Relaxed point defects in CuHg2AlTe4 (Pmn21)

Each is one defect in a periodic cell, named by the atoms that it adds and removes. Nearby atoms may have rearranged, and its site needn't be the most stable one. Unless it was free, the lattice is the bulk crystal's, which may come from another functional.

Cu in place of one Te atom (Al6Cu7Hg12Te23, charge -3), loosely relaxed in r2SCAN+rVV10:
48
Lattice="0 7.6707 -7.2907 8.7564 0 -7.2907 -8.7564 -7.6707 -7.2907" pbc="T T T"
Hg 2.272 2.572 -18.46
Al 0.004 -1.34 -18.312
Te 0.045 1.147 -17.358
Te -2.191 -2.392 -17.313
Cu -0.267 1.262 -14.838
Cu -0.161 -6.656 -14.604
Hg -1.309 -1.127 -14.584
Al -4.412 1.092 -14.585
Hg 6.444 4.934 -14.621
Al 4.262 1.069 -14.534
Hg 1.26 -2.658 -14.333
Te -2.179 -5.135 -13.996
Te -2.263 2.502 -13.857
Te -4.163 -1.301 -13.599
Te 4.125 -1.325 -13.57
Te 1.928 2.05 -13.649
Cu 0.82 -0.357 -13.293
Hg -2.094 -5.047 -11.216
Al 0.135 -1.013 -11.179
Cu -4.38 -1.175 -11.034
Cu 4.355 -1.237 -10.998
Hg -2.079 2.483 -11.035
Hg -6.466 -5.003 -10.938
Cu 4.469 6.491 -10.943
Hg 2.123 2.534 -10.782
Hg 6.632 2.618 -10.813
Te -2.116 -2.322 -10.332
Te 2.202 -2.439 -10.163
Te -6.501 -2.351 -10.12
Te 2.27 5.272 -10.148
Te -4.274 -6.491 -9.947
Te 4.398 1.092 -9.912
Te -4.374 1.158 -9.898
Te -0.038 1.17 -9.63
Hg -2.395 -2.442 -7.524
Hg 2.148 -2.868 -7.403
Al 4.428 1.164 -7.258
Hg 2.321 5.055 -7.265
Cu -0.071 1.11 -7.063
Te -6.673 -5.503 -6.625
Te 2.15 2.316 -6.481
Te -2.31 2.284 -6.388
Te -0.061 6.318 -6.36
Te -0.041 -1.324 -6.263
Te 4.305 -1.246 -6.227
Al -0.02 -1.318 -3.65
Te -2.271 -2.463 -2.875
Te 0.069 1.083 -2.61

Cu in place of one Te atom (Al6Cu7Hg12Te23, charge -2, atomic moments summing to 0.6 μB), relaxed in r2SCAN+rVV10:
48
Lattice="0 7.6707 -7.2907 8.7564 0 -7.2907 -8.7564 -7.6707 -7.2907" pbc="T T T"
Hg 2.267 2.549 -18.41
Al -0.039 -1.33 -18.312
Te 0.016 1.151 -17.369
Te -2.216 -2.419 -17.328
Cu -0.258 1.258 -14.849
Hg -1.313 -1.158 -14.651
Cu -0.169 -6.624 -14.581
Al -4.447 1.158 -14.575
Hg 6.459 4.959 -14.615
Al 4.271 1.082 -14.542
Hg 1.436 -2.577 -14.419
Te -2.196 -5.118 -13.992
Te -2.254 2.486 -13.84
Te 1.937 2.062 -13.663
Te -4.201 -1.246 -13.576
Te 4.155 -1.313 -13.546
Cu 0.789 -0.37 -13.302
Hg -2.133 -5.049 -11.218
Al 0.204 -1.158 -11.169
Hg -6.493 -5.04 -10.96
Cu 4.359 -1.253 -10.971
Cu -4.401 -1.182 -11.006
Hg -2.06 2.481 -11.002
Hg 6.644 2.591 -10.857
Cu 4.458 6.498 -10.932
Hg 2.155 2.533 -10.78
Te -2.123 -2.333 -10.341
Te 2.268 5.267 -10.157
Te 2.253 -2.492 -10.084
Te -6.542 -2.369 -10.109
Te -4.294 -6.485 -9.932
Te -4.361 1.149 -9.897
Te 4.413 1.083 -9.916
Te 0.004 1.092 -9.706
Hg -2.399 -2.482 -7.538
Hg 2.098 -2.803 -7.306
Al 4.421 1.17 -7.262
Hg 2.326 5.057 -7.29
Cu -0.062 1.105 -7.135
Te -6.724 -5.39 -6.596
Te 2.135 2.326 -6.498
Te -2.282 2.291 -6.426
Te -0.038 6.346 -6.356
Te -0.09 -1.3 -6.258
Te 4.309 -1.245 -6.216
Al -0.022 -1.317 -3.637
Te -2.262 -2.477 -2.867
Te 0.063 1.079 -2.592

Cu in place of one Al atom (Al5Cu7Hg12Te24, charge -2), relaxed in r2SCAN+rVV10:
48
Lattice="0 7.6707 -7.2907 8.7564 0 -7.2907 -8.7564 -7.6707 -7.2907" pbc="T T T"
Al -0.042 -1.247 -18.238
Hg 2.279 2.676 -18.234
Te -2.283 -2.407 -17.472
Te 0.058 1.146 -17.197
Cu 0.03 -6.518 -14.58
Hg -2.081 -2.556 -14.633
Hg 2.081 -2.515 -14.63
Cu 0.015 1.113 -14.605
Al -4.365 1.238 -14.558
Al 4.363 1.217 -14.578
Hg 6.484 5.081 -14.645
Te -2.127 -5.272 -13.797
Te -2.122 2.382 -13.765
Te 2.14 2.413 -13.799
Te -4.364 -1.167 -13.523
Te -0.022 -1.153 -13.489
Hg -6.499 -5.125 -10.996
Hg 2.076 2.515 -10.953
Hg 6.63 2.554 -10.976
Hg -2.085 -4.98 -10.929
Cu -0.049 -1.254 -10.931
Cu -4.418 -1.208 -10.931
Cu 4.319 -1.18 -10.911
Hg -2.022 2.534 -10.9
Cu 4.34 6.519 -10.937
Te -6.569 -2.416 -10.177
Te -2.242 -2.332 -10.205
Te 2.152 -2.335 -10.222
Te 2.209 5.269 -10.184
Te -4.306 -6.496 -9.9
Te -4.344 1.145 -9.915
Te 4.396 1.188 -9.924
Te 0.036 1.046 -9.849
Hg -2.304 -2.645 -7.466
Hg 2.183 -2.587 -7.487
Hg 2.215 5.116 -7.365
Cu 0.006 1.152 -7.302
Al 4.405 1.248 -7.299
Te -6.594 -5.253 -6.509
Te -2.143 2.393 -6.514
Te 2.149 2.408 -6.523
Te -0.055 -1.22 -6.299
Te -0.035 6.47 -6.294
Te -4.395 -1.16 -6.216
Te 4.331 -1.137 -6.226
Al -0.035 -1.257 -3.681
Te -2.277 -2.396 -2.884
Te 0.048 1.13 -2.586

Cu in place of one Al atom (Al5Cu7Hg12Te24, charge -1, atomic moments summing to 0.8 μB), relaxed in r2SCAN+rVV10:
48
Lattice="0 7.6707 -7.2907 8.7564 0 -7.2907 -8.7564 -7.6707 -7.2907" pbc="T T T"
Hg 2.286 2.668 -18.253
Al -0.025 -1.246 -18.243
Te -2.275 -2.404 -17.478
Te 0.062 1.154 -17.192
Hg -2.105 -2.557 -14.653
Cu 0.023 -6.514 -14.578
Hg 2.084 -2.523 -14.634
Cu 0.006 1.117 -14.611
Al -4.369 1.246 -14.565
Al 4.353 1.213 -14.577
Hg 6.49 5.076 -14.64
Te -2.127 -5.266 -13.794
Te -2.124 2.39 -13.77
Te 2.122 2.406 -13.796
Te -4.363 -1.159 -13.525
Te -0.027 -1.161 -13.495
Hg -6.511 -5.133 -10.994
Hg 2.101 2.509 -10.959
Hg 6.633 2.553 -10.984
Hg -2.083 -4.987 -10.939
Cu -0.034 -1.25 -10.943
Cu -4.415 -1.2 -10.933
Cu 4.323 -1.183 -10.917
Hg -2.028 2.538 -10.905
Cu 4.338 6.515 -10.935
Te -6.551 -2.421 -10.175
Te -2.238 -2.315 -10.208
Te 2.157 -2.337 -10.213
Te 2.214 5.256 -10.172
Te -4.304 -6.493 -9.911
Te -4.343 1.151 -9.916
Te 4.398 1.181 -9.92
Te 0.025 1.044 -9.838
Hg -2.287 -2.628 -7.46
Hg 2.184 -2.576 -7.469
Hg 2.212 5.116 -7.351
Cu 0.007 1.148 -7.3
Al 4.393 1.249 -7.292
Te -6.604 -5.253 -6.511
Te -2.15 2.388 -6.514
Te 2.138 2.409 -6.518
Te -0.056 -1.214 -6.291
Te -0.037 6.477 -6.295
Te -4.401 -1.172 -6.218
Te 4.336 -1.143 -6.221
Al -0.031 -1.26 -3.669
Te -2.276 -2.404 -2.88
Te 0.043 1.132 -2.579

Hg in place of one Te atom (Al6Cu6Hg13Te23, charge -2), loosely relaxed in r2SCAN+rVV10:
48
Lattice="0 7.6707 -7.2907 8.7564 0 -7.2907 -8.7564 -7.6707 -7.2907" pbc="T T T"
Al 0.071 -1.303 -18.478
Hg 2.326 2.595 -18.51
Te 0.093 1.161 -17.447
Hg -1.288 -1.281 -15.364
Cu -0.201 1.132 -14.91
Hg 6.54 4.968 -14.656
Cu -0.045 -6.575 -14.594
Al 4.294 1.113 -14.564
Al -4.337 1.038 -14.529
Hg 1.281 -2.545 -14.266
Te -2.103 -5.097 -13.997
Te 1.96 2.21 -13.852
Te -2.152 2.386 -13.779
Te -4.004 -1.355 -13.571
Te 4.064 -1.247 -13.533
Hg -0.363 -0.62 -12.904
Hg -2.127 -5.109 -11.22
Cu -4.394 -1.194 -11.028
Cu 4.325 -1.162 -10.978
Hg 2.176 2.493 -11.035
Cu 4.326 6.51 -11.016
Hg -6.373 -4.951 -10.897
Hg -2.056 2.484 -10.925
Hg 6.695 2.466 -10.829
Al -0.059 -1.181 -10.534
Te 6.532 5.249 -10.442
Te 2.25 5.206 -10.186
Te 2.22 -2.439 -10.098
Te -6.531 -2.308 -10.089
Te -2.303 -2.468 -10.041
Te -4.258 -6.541 -9.91
Te -4.352 1.149 -9.922
Te 4.393 1.149 -9.905
Te 0.073 1.252 -9.553
Hg 2.133 -2.695 -7.292
Al 4.469 1.244 -7.255
Hg 2.49 5.066 -7.3
Hg -2.482 -2.599 -7.223
Cu -0.024 1.179 -6.997
Te -6.553 -5.42 -6.662
Te 0.072 6.353 -6.5
Te -2.288 2.325 -6.406
Te 2.21 2.368 -6.424
Te 4.356 -1.2 -6.298
Te -0.096 -1.263 -6.248
Al -0.007 -1.304 -3.63
Te -2.291 -2.427 -2.901
Te 0.157 1.099 -2.598

Hg in place of one Te atom (Al6Cu6Hg13Te23, charge -4), relaxed in r2SCAN+rVV10:
48
Lattice="0 7.6707 -7.2907 8.7564 0 -7.2907 -8.7564 -7.6707 -7.2907" pbc="T T T"
Al 0.032 -1.153 -18.309
Te -2.235 -2.416 -17.519
Hg 0.326 0.761 -16.531
Hg 2.019 -2.423 -14.768
Al -4.409 1.298 -14.756
Cu 0.017 -6.505 -14.66
Hg -2.343 -2.72 -14.652
Hg 6.402 5.047 -14.734
Al 4.291 1.294 -14.552
Cu -0.033 1.329 -14.118
Te -2.12 -5.346 -13.7
Te -2.252 2.503 -13.72
Te 2.13 2.554 -13.643
Te -0.154 -1.113 -13.451
Te 4.242 -1.082 -13.518
Te -4.379 -1.046 -13.537
Hg -6.823 0.507 -11.913
Hg 6.591 2.576 -10.986
Hg -6.228 -5.293 -10.903
Cu 4.143 -1.215 -10.932
Cu -4.58 -0.834 -10.887
Hg -2.3 2.461 -10.859
Hg 2.37 2.856 -10.871
Cu 4.454 6.635 -10.948
Hg -0.758 -4.847 -10.834
Al -0.051 -1.155 -10.816
Te 2.081 -2.591 -10.306
Te -6.527 -2.525 -10.288
Te -2.403 -2.118 -10.172
Te 2.257 5.56 -10.079
Te -3.831 -6.372 -10.005
Te 4.387 1.117 -9.916
Te 0.082 1.311 -9.886
Te -4.742 1.571 -9.815
Hg 2.133 -2.503 -7.562
Hg -2.35 -2.521 -7.434
Cu 0.02 1.156 -7.321
Al 4.476 1.222 -7.311
Hg 2.159 5.039 -7.219
Te -6.591 -5.128 -6.653
Te 2.201 2.312 -6.483
Te -2.178 2.378 -6.539
Te -0.151 6.425 -6.412
Te -0.079 -1.184 -6.295
Te 4.289 -1.151 -6.244
Al -0.061 -1.204 -3.666
Te -2.331 -2.361 -2.981
Te 0.069 1.193 -2.658

Hg in place of one Te atom (Al6Cu6Hg13Te23, charge -1, atomic moments summing to 0.6 μB), relaxed in r2SCAN+rVV10:
48
Lattice="0 7.6707 -7.2907 8.7564 0 -7.2907 -8.7564 -7.6707 -7.2907" pbc="T T T"
Al -0.023 -1.286 -18.468
Hg 2.271 2.563 -18.408
Te -2.246 -2.43 -17.629
Te 0.034 1.133 -17.382
Hg -1.341 -1.352 -15.171
Hg 1.617 -2.508 -14.869
Cu -0.2 1.076 -14.833
Cu -0.115 -6.506 -14.559
Hg 6.479 4.997 -14.624
Al -4.434 1.139 -14.526
Al 4.27 1.11 -14.549
Te -2.161 -5.029 -13.98
Te 1.942 2.187 -13.791
Te -2.178 2.353 -13.787
Te -4.081 -1.284 -13.614
Te 4.094 -1.267 -13.502
Hg 0.253 -0.866 -12.973
Hg -2.136 -5.077 -11.21
Cu -4.304 -1.146 -11.054
Hg -6.463 -5.105 -10.981
Hg -2.079 2.493 -10.959
Hg 2.19 2.511 -10.965
Cu 4.323 -1.224 -10.924
Hg 6.649 2.476 -10.875
Cu 4.348 6.546 -10.944
Al 0.081 -1.2 -10.536
Te -6.497 -2.353 -10.37
Te 2.251 5.237 -10.174
Te -2.226 -2.409 -10.101
Te 2.289 -2.505 -9.965
Te -4.278 -6.479 -9.891
Te 4.392 1.115 -9.905
Te -4.361 1.151 -9.904
Te 0.04 1.24 -9.601
Hg -2.453 -2.609 -7.289
Al 4.442 1.258 -7.26
Hg 2.399 5.088 -7.306
Hg 2.13 -2.695 -7.162
Cu -0.065 1.148 -7.047
Te -6.664 -5.294 -6.592
Te 2.154 2.37 -6.491
Te 0.012 6.414 -6.487
Te -2.299 2.33 -6.426
Te -0.129 -1.266 -6.227
Te 4.343 -1.161 -6.229
Al -0.023 -1.298 -3.604
Te -2.281 -2.452 -2.872
Te 0.095 1.112 -2.568

Hg in place of one Te atom (Al6Cu6Hg13Te23, charge -3, atomic moments summing to 0.5 μB), relaxed in r2SCAN+rVV10:
48
Lattice="0 7.6707 -7.2907 8.7564 0 -7.2907 -8.7564 -7.6707 -7.2907" pbc="T T T"
Hg 1.891 0.593 -19.112
Al 0.112 -1.235 -18.309
Te -2.207 -2.391 -17.503
Hg 0.22 0.717 -16.532
Al -4.413 1.291 -14.779
Hg 6.375 5.031 -14.753
Hg -2.314 -2.706 -14.665
Hg 2.066 -2.421 -14.73
Cu -0.003 -6.496 -14.625
Al 4.305 1.282 -14.57
Cu -0.019 1.264 -14.067
Te -2.232 2.484 -13.772
Te -2.146 -5.308 -13.708
Te 2.132 2.55 -13.696
Te 8.562 6.426 -13.688
Te 4.272 -1.086 -13.507
Te -4.373 -1.049 -13.547
Te -0.137 -1.175 -13.436
Hg 6.641 2.595 -10.973
Hg -6.266 -5.326 -10.934
Cu 4.151 -1.187 -10.915
Cu -4.576 -0.815 -10.912
Hg -2.273 2.49 -10.919
Hg 2.293 2.744 -10.905
Cu 4.433 6.612 -10.933
Hg -0.782 -4.821 -10.827
Al -0.036 -1.169 -10.792
Te 2.104 -2.587 -10.284
Te -6.472 -2.547 -10.247
Te -2.401 -2.102 -10.183
Te 2.259 5.447 -10.107
Te -3.865 -6.377 -10.034
Te 4.407 1.158 -9.939
Te 0.051 1.296 -9.862
Te -4.692 1.584 -9.838
Hg -2.336 -2.524 -7.453
Hg 2.131 -2.454 -7.545
Cu 0.01 1.183 -7.288
Al 4.438 1.268 -7.321
Hg 2.154 5.129 -7.243
Te -6.589 -5.148 -6.655
Te -2.185 2.391 -6.521
Te 2.174 2.396 -6.503
Te -0.085 -1.171 -6.291
Te 4.298 -1.12 -6.245
Al -0.047 -1.225 -3.663
Te -2.331 -2.357 -2.98
Te 0.076 1.163 -2.631

Hg in place of one Al atom (Al5Cu6Hg13Te24, charge -1), relaxed in r2SCAN+rVV10:
48
Lattice="0 7.6707 -7.2907 8.7564 0 -7.2907 -8.7564 -7.6707 -7.2907" pbc="T T T"
Hg 2.278 2.565 -18.286
Al -0.065 -1.248 -18.243
Te -2.303 -2.403 -17.483
Te 0.049 1.16 -17.221
Hg -2.189 -2.604 -14.658
Hg 2.163 -2.56 -14.661
Cu 0.03 -6.523 -14.598
Al -4.361 1.24 -14.57
Cu 0.015 1.169 -14.647
Al 4.367 1.225 -14.578
Hg 6.498 5.079 -14.64
Te -2.119 -5.284 -13.814
Te -2.117 2.374 -13.77
Te 2.133 2.4 -13.803
Te -0.032 -1.168 -13.719
Te -4.38 -1.158 -13.536
Te 4.344 -1.146 -13.493
Hg -6.5 -5.125 -10.989
Hg -2.115 -5.064 -10.981
Cu -4.492 -1.198 -10.972
Hg 2.17 2.564 -10.991
Hg 6.636 2.568 -10.96
Hg -0.031 -1.267 -10.905
Cu 4.405 -1.145 -10.92
Hg -2.105 2.563 -10.942
Cu 4.336 6.522 -10.942
Te -6.599 -2.418 -10.193
Te 2.225 5.288 -10.178
Te -2.449 -2.459 -10.125
Te 2.388 -2.469 -10.132
Te -4.323 -6.51 -9.902
Te -4.331 1.112 -9.911
Te 4.402 1.196 -9.918
Te 0.043 1.297 -9.757
Hg -2.298 -2.632 -7.357
Hg 2.197 -2.579 -7.372
Hg 2.192 5.116 -7.365
Al 4.393 1.252 -7.297
Cu 0.003 1.183 -7.213
Te -6.599 -5.261 -6.527
Te -2.163 2.404 -6.492
Te 2.16 2.422 -6.503
Te -0.051 -1.206 -6.306
Te -0.038 6.482 -6.294
Te 4.357 -1.126 -6.219
Al -0.012 -1.249 -3.675
Te -2.241 -2.382 -2.873
Te 0.045 1.14 -2.592

Al in place of one Te atom (Al7Cu6Hg12Te23, charge +1), relaxed in r2SCAN+rVV10:
48
Lattice="0 7.6707 -7.2907 8.7564 0 -7.2907 -8.7564 -7.6707 -7.2907" pbc="T T T"
Al -0.134 -1.283 -18.389
Hg 2.246 2.468 -18.321
Te -2.259 -2.413 -17.359
Te -0.052 1.14 -17.359
Hg 1.986 -2.66 -14.867
Hg -1.303 -1.397 -14.782
Cu -0.264 1.073 -14.826
Cu -0.207 -6.518 -14.555
Al 4.24 1.128 -14.559
Hg 6.452 5.005 -14.619
Al -4.483 1.186 -14.544
Te -2.211 -5.01 -13.979
Te -2.222 2.361 -13.768
Te 1.878 2.089 -13.722
Te -4.177 -1.249 -13.607
Te 4.156 -1.283 -13.477
Al 0.808 -0.571 -13.282
Hg -2.197 -5.078 -11.227
Hg -6.534 -5.134 -11.004
Cu -4.382 -1.166 -11.048
Cu 4.28 -1.261 -10.889
Hg -2.08 2.524 -10.926
Hg 6.619 2.542 -10.852
Cu 4.396 6.547 -10.869
Al 0.176 -1.218 -10.845
Hg 2.172 2.546 -10.829
Te -6.572 -2.357 -10.336
Te -2.189 -2.358 -10.289
Te 2.237 5.272 -10.186
Te 2.262 -2.568 -9.975
Te -4.327 -6.444 -9.89
Te -4.35 1.125 -9.898
Te 4.383 1.095 -9.906
Te 0.012 1.136 -9.685
Hg -2.35 -2.673 -7.514
Al 4.4 1.267 -7.259
Hg 2.302 5.068 -7.345
Hg 2.08 -2.378 -7.208
Cu -0.125 1.15 -7.115
Te -6.762 -5.301 -6.529
Te 2.085 2.361 -6.513
Te -2.33 2.346 -6.41
Te -0.034 6.427 -6.414
Te -0.248 -1.234 -6.209
Te 4.375 -1.142 -6.152
Al -0.062 -1.287 -3.573
Te -2.307 -2.457 -2.851
Te 0.046 1.12 -2.554

Al in place of one Te atom (Al7Cu6Hg12Te23, charge +3), loosely relaxed in r2SCAN+rVV10:
48
Lattice="0 7.6707 -7.2907 8.7564 0 -7.2907 -8.7564 -7.6707 -7.2907" pbc="T T T"
Hg 1.908 2.582 -18.199
Al 0.012 -1.342 -18.131
Te -2.273 -2.488 -17.474
Al -0.013 1.127 -16.873
Hg 2.204 -2.652 -14.666
Hg -2.301 -2.643 -14.682
Al 4.372 1.233 -14.654
Cu 0.018 -6.525 -14.599
Al -4.384 1.204 -14.573
Hg 6.519 5.088 -14.643
Cu 0.016 1.21 -14.403
Te -2.13 2.469 -13.915
Te 2.144 2.467 -13.881
Te -2.096 -5.289 -13.749
Te -0.044 -1.208 -13.685
Te -4.394 -1.174 -13.507
Te 4.331 -1.15 -13.548
Te 8.706 6.522 -13.489
Hg -6.468 -5.245 -11.072
Hg -2.123 2.595 -11.056
Al 0.018 -1.193 -11.022
Cu 4.37 -1.192 -10.977
Hg 6.639 2.467 -11.043
Hg 2.199 2.573 -10.98
Hg -1.946 -5.029 -10.923
Cu -4.431 -1.141 -10.934
Cu 4.379 6.488 -10.924
Te -6.484 -2.488 -10.164
Te 2.223 -2.366 -10.178
Te -2.226 -2.301 -10.192
Te 2.248 5.271 -10.166
Te -4.47 1.249 -10.009
Te -4.204 -6.521 -9.922
Te 4.4 1.133 -9.938
Te -0.005 1.17 -9.892
Hg -2.223 -2.465 -7.391
Hg 2.184 -2.472 -7.358
Cu 0.02 1.189 -7.324
Al 4.398 1.239 -7.283
Hg 2.134 5.165 -7.343
Te -2.132 2.395 -6.562
Te 2.145 2.433 -6.559
Te -6.641 -5.309 -6.455
Te -0.023 -1.128 -6.283
Te 4.376 -1.15 -6.213
Al 0.005 -1.254 -3.656
Te -2.257 -2.396 -2.887
Te 0.074 1.149 -2.562

Al in place of one Te atom (Al7Cu6Hg12Te23, charge -1), relaxed in r2SCAN+rVV10:
48
Lattice="0 7.6707 -7.2907 8.7564 0 -7.2907 -8.7564 -7.6707 -7.2907" pbc="T T T"
Al 0.029 -1.323 -18.355
Hg 2.278 2.553 -18.413
Te -2.221 -2.392 -17.47
Te 0.029 1.141 -17.373
Hg -1.503 -1.257 -14.935
Cu -0.29 1.127 -14.841
Cu -0.134 -6.592 -14.573
Al -4.435 1.17 -14.569
Hg 6.54 4.975 -14.608
Hg 1.609 -2.566 -14.455
Al 4.305 1.068 -14.539
Te -2.175 -5.099 -14.001
Te 1.907 2.051 -13.762
Te -2.229 2.448 -13.806
Te -4.207 -1.225 -13.571
Al 0.451 -0.666 -13.32
Hg -2.146 -5.126 -11.241
Hg -6.477 -5.03 -10.968
Cu -4.385 -1.173 -10.998
Hg -2.102 2.525 -10.973
Cu 4.39 6.522 -10.956
Cu 4.352 -1.215 -10.943
Hg 2.126 2.514 -10.905
Al 0.062 -1.089 -10.85
Hg 6.644 2.524 -10.8
Te -2.185 -2.392 -10.273
Te 2.261 5.24 -10.191
Te 2.234 -2.46 -10.101
Te -6.506 -2.377 -10.117
Te -4.302 -6.488 -9.925
Te 4.369 1.117 -9.913
Te -4.361 1.153 -9.895
Te -0.02 1.219 -9.611
Hg -2.304 -2.558 -7.491
Hg 2.136 -2.668 -7.317
Al 4.425 1.201 -7.264
Hg 2.367 5.032 -7.342
Cu -0.072 1.144 -7.043
Te -6.69 -5.357 -6.605
Te 2.157 2.344 -6.48
Te -2.295 2.332 -6.373
Te 0.035 6.367 -6.39
Te -4.453 -1.308 -6.23
Te -0.07 -1.278 -6.237
Te 4.358 -1.227 -6.234
Al -0.024 -1.308 -3.615
Te -2.274 -2.443 -2.846
Te 0.098 1.092 -2.578

Al in place of one Te atom (Al7Cu6Hg12Te23, charge -3), relaxed in r2SCAN+rVV10:
48
Lattice="0 7.6707 -7.2907 8.7564 0 -7.2907 -8.7564 -7.6707 -7.2907" pbc="T T T"
Al -0.044 -1.207 -18.235
Te -2.269 -2.381 -17.418
Te 0.152 1.13 -17.113
Hg 6.473 5.022 -14.703
Cu -0.125 -6.602 -14.631
Hg -2.09 -2.538 -14.554
Al 4.411 1.225 -14.589
Hg 2.411 -3.156 -14.504
Cu 0.026 1.132 -14.541
Al -4.508 1.372 -14.546
Te -2.139 -5.266 -13.777
Te -2.104 2.401 -13.822
Te 2.179 2.447 -13.802
Te 8.633 6.436 -13.591
Te 0.147 -1.199 -13.539
Te -4.286 -1.113 -13.549
Te 4.303 -1.091 -13.472
Hg 2.258 -5.101 -11.629
Cu -4.407 -1.112 -10.976
Hg -2.244 2.523 -11.01
Hg 2.239 2.561 -10.998
Hg 6.716 2.609 -10.974
Hg -1.959 -5.11 -10.93
Hg -6.407 -4.98 -10.917
Al -0.025 -1.197 -10.932
Cu 4.316 -1.091 -10.886
Cu 4.34 6.527 -10.927
Te -2.273 -2.37 -10.157
Te 2.192 -2.379 -10.167
Te -6.568 -2.292 -10.167
Te 2.197 5.286 -10.132
Te -4.246 -6.47 -9.942
Te -4.451 1.226 -9.886
Te 0.004 1.21 -9.867
Te 4.452 1.241 -9.861
Hg 2.192 -2.526 -7.412
Hg -2.352 -2.58 -7.303
Cu 0.013 1.149 -7.292
Al 4.354 1.304 -7.227
Hg 2.245 5.194 -7.246
Al -6.866 -5.565 -6.78
Te -2.132 2.379 -6.507
Te 2.099 2.448 -6.485
Te -0.044 -1.202 -6.298
Te 4.368 -1.123 -6.225
Al -0.029 -1.233 -3.675
Te -2.289 -2.38 -2.92
Te 0.071 1.142 -2.6

Al in place of one Te atom (Al7Cu6Hg12Te23, charge -2, atomic moments summing to 0.5 μB), relaxed in r2SCAN+rVV10:
48
Lattice="0 7.6707 -7.2907 8.7564 0 -7.2907 -8.7564 -7.6707 -7.2907" pbc="T T T"
Hg 2.153 2.488 -18.856
Al -0.018 -1.2 -18.218
Te -2.255 -2.379 -17.444
Te 0.123 1.125 -17.07
Cu -0.135 -6.583 -14.687
Hg 6.534 5.079 -14.681
Hg -2.072 -2.535 -14.601
Al -4.481 1.224 -14.611
Al 4.396 1.217 -14.57
Hg 2.072 -3.103 -14.532
Cu 0 1.214 -14.504
Te -2.117 -5.244 -13.772
Te -2.183 2.396 -13.807
Te 2.176 2.468 -13.785
Te -4.281 -1.184 -13.515
Te 0.081 -1.114 -13.52
Te 4.216 -1.146 -13.518
Hg -2.224 2.514 -10.991
Hg 2.232 2.581 -10.989
Hg 6.677 2.601 -10.962
Cu 4.358 6.534 -10.955
Hg -1.928 -5.056 -10.915
Hg -6.355 -4.954 -10.95
Al -0.001 -1.204 -10.905
Cu -4.384 -1.094 -10.934
Cu 4.314 -1.138 -10.937
Te 2.202 -2.436 -10.185
Te -6.54 -2.288 -10.152
Te -2.254 -2.354 -10.128
Te 2.226 5.304 -10.141
Te -4.214 -6.469 -9.98
Te -4.449 1.246 -9.879
Te 0.024 1.206 -9.852
Te 4.439 1.2 -9.897
Hg 2.18 -2.518 -7.423
Hg -2.37 -2.576 -7.271
Cu 0.003 1.145 -7.278
Al 4.39 1.286 -7.265
Hg 2.279 5.125 -7.287
Al -6.767 -5.552 -6.744
Te -2.13 2.403 -6.502
Te 2.131 2.412 -6.497
Te -0.057 -1.202 -6.278
Te -0.015 6.492 -6.29
Te 4.376 -1.127 -6.243
Al -0.018 -1.232 -3.652
Te -2.271 -2.383 -2.909
Te 0.115 1.181 -2.629

Al in place of one Cu atom (Al7Cu5Hg12Te24, charge +2), relaxed in r2SCAN+rVV10:
48
Lattice="0 7.6707 -7.2907 8.7564 0 -7.2907 -8.7564 -7.6707 -7.2907" pbc="T T T"
Al -0.036 -1.223 -18.226
Hg 2.229 2.585 -18.14
Te -2.283 -2.382 -17.5
Te 0.057 1.127 -17.124
Hg -2.182 -2.464 -14.717
Hg 2.185 -2.428 -14.679
Hg 6.367 5.022 -14.715
Al 0.016 -6.51 -14.594
Al -4.347 1.201 -14.603
Al 4.394 1.245 -14.587
Cu 0.015 1.163 -14.545
Te -2.152 -5.208 -13.763
Te -2.14 2.39 -13.802
Te 2.151 2.417 -13.833
Te -4.387 -1.171 -13.508
Te -0.026 -1.161 -13.54
Hg -6.399 -5.028 -11.03
Cu 4.33 -1.17 -10.964
Hg -2.084 2.548 -10.984
Hg 2.199 2.526 -11.041
Hg 6.525 2.599 -11.01
Cu 4.331 6.513 -10.951
Al -0.037 -1.253 -10.91
Cu -4.417 -1.154 -10.939
Hg -2.058 -5.063 -10.838
Te -6.551 -2.371 -10.181
Te -2.295 -2.38 -10.158
Te 2.217 -2.383 -10.159
Te 2.225 5.24 -10.217
Te -4.323 -6.507 -9.936
Te 0.051 1.135 -9.853
Te -4.314 1.171 -9.929
Te 4.401 1.156 -9.938
Hg 2.31 5.054 -7.446
Hg -2.228 -2.611 -7.345
Hg 2.161 -2.562 -7.346
Cu 0.027 1.145 -7.288
Al 4.38 1.214 -7.327
Te -6.577 -5.205 -6.481
Te -2.102 2.394 -6.515
Te 2.154 2.405 -6.523
Te -0.043 -1.178 -6.265
Te -0.027 6.408 -6.319
Te -4.37 -1.148 -6.235
Te 4.349 -1.14 -6.223
Al -0.04 -1.325 -3.645
Te -2.302 -2.421 -2.913
Te 0.048 1.154 -2.651
